Relaxed surfaces of V2O5 (Cc)

Miller indices refer to the conventional cell with roughly a = 7.5 Å, b = 7.5 Å, c = 7.9 Å, beta = 121.0°. A slab's termination, or an adsorbate's site, needn't be the most stable one. Unless it was free, the lattice is the bulk crystal's, which may come from another functional.

A (11-2) slab (40 O and 16 V atoms), relaxed in r2SCAN with the first 25 atoms held:
56
Lattice="5.2744 0 0 -2.6318 10.1866 0 0 0 29.3088" pbc="T T F"
O 3.501 6.811 11.594
V 1.04 0.842 12.501
V 3.663 2.898 12.461
V 2.572 6.099 12.646
O 2.12 9.921 12.567
O -0.09 2.272 12.92
O 1.182 7.327 12.886
O -0.616 9.495 12.928
O 3.469 4.505 13.02
O 2.451 1.878 13.125
V 0.962 8.963 13.327
O 3.294 6.764 14.292
O 1.039 4.927 14.453
O 1.234 9.095 15.017
O 0.654 0.56 15.1
V 0.836 4.777 16.007
V 3.459 6.833 15.967
O -0.726 3.67 16.073
V 2.368 10.034 16.152
O 3.61 1.076 16.392
O 1.811 3.244 16.434
O -0.294 6.208 16.426
O -2.009 8.44 16.526
O 2.247 5.814 16.631
V 3.389 2.711 16.833
O 1.011 8.989 7.028
O -1.354 7.186 7.299
O 3.863 3.258 8.064
V 1.104 9.259 8.57
V -1.484 7.258 8.846
O 3.208 0.796 8.882
V 2.981 2.507 9.114
O 2.298 6.028 9.11
O 1.416 3.377 9.233
O 2.651 8.662 9.152
O -0.381 5.657 9.426
O -0.068 8.24 9.378
V 1.135 5.061 9.787
O 3.666 2.881 10.762
O 1.205 0.985 10.952
O 1.461 5.154 11.511
O 0.383 0.48 17.828
O 1.016 8.321 18.181
O 3.581 2.937 18.571
O 0.555 4.415 18.609
V 0.716 0.513 19.503
V -0.387 3.574 19.582
O 2.783 6.844 19.595
V 1.469 8.066 19.669
O 2.22 0.065 19.752
O 0.467 2.168 20.184
O 2.3 9.491 20.286
O 0.159 7.365 20.641
O -1.015 4.654 20.82
V -1.324 6.426 20.851
O 3.327 6.789 22.245

A (010) slab (40 O and 16 V atoms), relaxed in r2SCAN:
56
Lattice="7.6022 0 0 -3.3686 6.7762 0 0 0 29.129" pbc="T T F"
O -0.7 5.43 6.952
O 4.209 4.488 7.55
O 0.709 0.505 7.782
O 1.705 3.55 7.757
V -2.024 5.65 7.782
V 3.052 3.644 8.546
O 3.766 2.018 8.779
O 6.235 0.737 9.247
O -1.815 5.814 9.523
V 0.463 0.524 9.602
V 4.905 1.484 9.984
O 1.203 1.817 10.103
O 2.816 4.412 10.171
O 5.493 2.74 10.917
O 4.118 0.383 11.024
O 4.035 6.538 11.33
V 3.205 5.143 11.711
O -0.85 4.861 12.089
V -1.591 3.573 12.598
O 4.218 4.105 12.625
O 2.212 0.811 12.735
O -0.208 2.329 12.671
O 1.822 5.507 12.66
V 3.945 0.119 12.854
O 4.789 1.338 13.39
V 0.975 1.563 13.642
O -1.464 3.815 14.427
O 0.023 6.086 14.488
O 1.707 2.698 14.641
O 0.221 0.427 14.702
V -0.71 4.951 15.487
O 3.104 4.726 15.739
V 2.261 3.507 16.275
O 0.528 4.199 16.394
V 0.093 0.185 16.531
O 5.902 0.717 16.504
O 3.507 2.119 16.469
O -1.893 5.717 16.458
O 0.834 1.473 17.04
V 4.889 1.755 17.418
O 5.719 3.15 17.799
O 2.433 3.771 18.105
O 3.809 6.128 18.212
O 4.501 1.024 18.958
O -0.481 5.205 19.026
V 3.221 4.872 19.145
V -1.221 3.912 19.527
O -0.131 2.426 19.606
O 4.551 4.125 19.882
O 2.081 5.406 20.35
V 4.736 0.256 20.583
V -0.34 2.262 21.347
O -0.975 3.893 21.347
O 3.389 0.161 21.372
O 5.893 1.1 21.579
O 0.985 2.042 22.177

A (110) slab (30 O and 12 V atoms), relaxed in r2SCAN with the first 16 atoms held:
42
Lattice="5.2744 0 0 -2.2235 7.3845 0 0 0 31.2676" pbc="T T F"
V 1.235 1.619 12.613
V -1.262 4.794 13.808
O 2.435 5.34 14.189
O 1.042 1.593 14.315
O 4.285 3.231 14.463
O -0.103 5.817 14.479
O 3.886 0.365 15.165
V 1.459 6.227 15.51
V 0.144 2.448 15.711
O 1.074 3.67 16.058
O 2.871 5.959 16.69
O 0.866 1.094 16.859
O 4.029 2.605 16.953
O 0.33 6.277 17
V -1.192 6.909 17.45
V 3.809 2.699 18.644
O -0.906 6.668 7.376
V -0.913 6.604 8.944
O -0.282 4.953 9.48
O 2.453 0.345 9.601
O 2.776 7.04 9.569
O 4.234 2.181 10.18
V 3.933 0.694 10.6
V 0.294 4.606 11.077
O 1.22 5.837 11.476
O 1.093 3.167 11.775
O 0.039 0.629 11.991
O -1.169 4.753 12.084
O 2.737 1.024 12.164
O 2.29 3.306 18.971
O -0.272 3.714 19.218
O -1.22 6.931 19.179
O 3.992 1.166 19.549
O 1.529 5.763 19.732
V 1.205 4.333 20.31
V 0.097 0.46 20.426
O 0.966 1.72 20.84
O 2.516 4.032 21.495
O -0.023 4.748 21.577
O 3.089 6.81 21.835
V 3.674 5.138 22.229
O 3.679 4.932 23.784

A (11-1) slab (60 O and 24 V atoms), relaxed in r2SCAN with the first 30 atoms held:
84
Lattice="5.2744 0 0 0.4192 14.3346 0 0 0 29.6238" pbc="T T F"
O 3.501 4.006 12.263
O 1.074 11.173 12.263
O 3.469 1.297 12.378
O 1.042 8.464 12.378
V 2.572 2.87 12.832
V 5.419 10.037 12.832
O 1.182 3.824 13.642
O 4.029 10.991 13.642
O 1.039 0.964 13.834
O 3.886 8.131 13.834
O 3.294 2.645 14.592
O 2.12 6.242 14.632
O 0.866 9.813 14.592
O 4.967 13.41 14.632
O 4.658 5.694 14.739
O 2.23 12.862 14.739
V 0.962 5.035 14.826
V 3.809 12.202 14.826
V 0.836 0.074 15.116
V 3.682 7.241 15.116
V 3.459 1.886 16.087
V 1.031 9.053 16.087
O 2.247 0.672 16.168
O 4.981 1.116 16.182
O 5.094 7.839 16.168
O 2.553 8.283 16.182
O 1.234 4.324 16.365
O 4.081 11.491 16.365
O 3.265 3.014 17.361
O 0.838 10.182 17.361
O 0.48 7.538 6.841
O 2.837 0.381 7.035
O 1.568 9.806 7.452
V 0.62 8.634 7.98
V 2.29 0.65 8.474
O 1.427 2.164 8.5
O 4.262 9.465 8.582
O 4.043 6.454 9.007
O 1.647 13.615 9.04
O 3.629 0.685 9.65
O 1.293 7.996 9.647
O 2.311 4.552 9.722
V 1.174 3.347 9.832
O 4.869 3.956 9.779
O 5.118 11.818 9.797
V 3.987 10.499 9.853
O 2.358 11.16 9.887
V 3.927 5.545 10.271
V 1.394 12.568 10.369
O 5.38 6.07 11.241
V 1.321 7.297 11.171
V 3.714 0.043 11.294
O 1.459 2.553 11.304
O 4.31 9.718 11.303
O 2.83 6.529 11.386
O 2.914 13.213 11.378
O 0.41 13.682 11.491
O 3.44 5.724 17.132
O 0.861 12.862 17.344
V 2.461 4.71 17.852
V 5.191 11.736 17.921
O 1.146 5.879 18.426
O 3.604 9.914 18.554
O 3.758 12.796 18.553
O 0.854 2.722 18.815
O 3.133 4.535 19.49
O 4.313 7.493 19.637
O 0.511 11.469 19.64
O 4.466 0.668 19.762
V 0.708 6.88 19.764
V 3.36 8.944 19.808
O 1.711 0.267 19.935
O 1.7 8.374 19.862
V 3.656 13.868 19.883
V 0.69 1.885 20.144
O 4.777 2.791 21.148
V 3.289 3.704 21.056
O 0.851 6.018 21.075
O 2.016 2.493 21.192
O 3.898 9.87 21.201
V 4.919 11.355 21.164
O 3.948 12.856 21.301
O 3.234 4.717 22.262
O 0.697 11.277 22.324
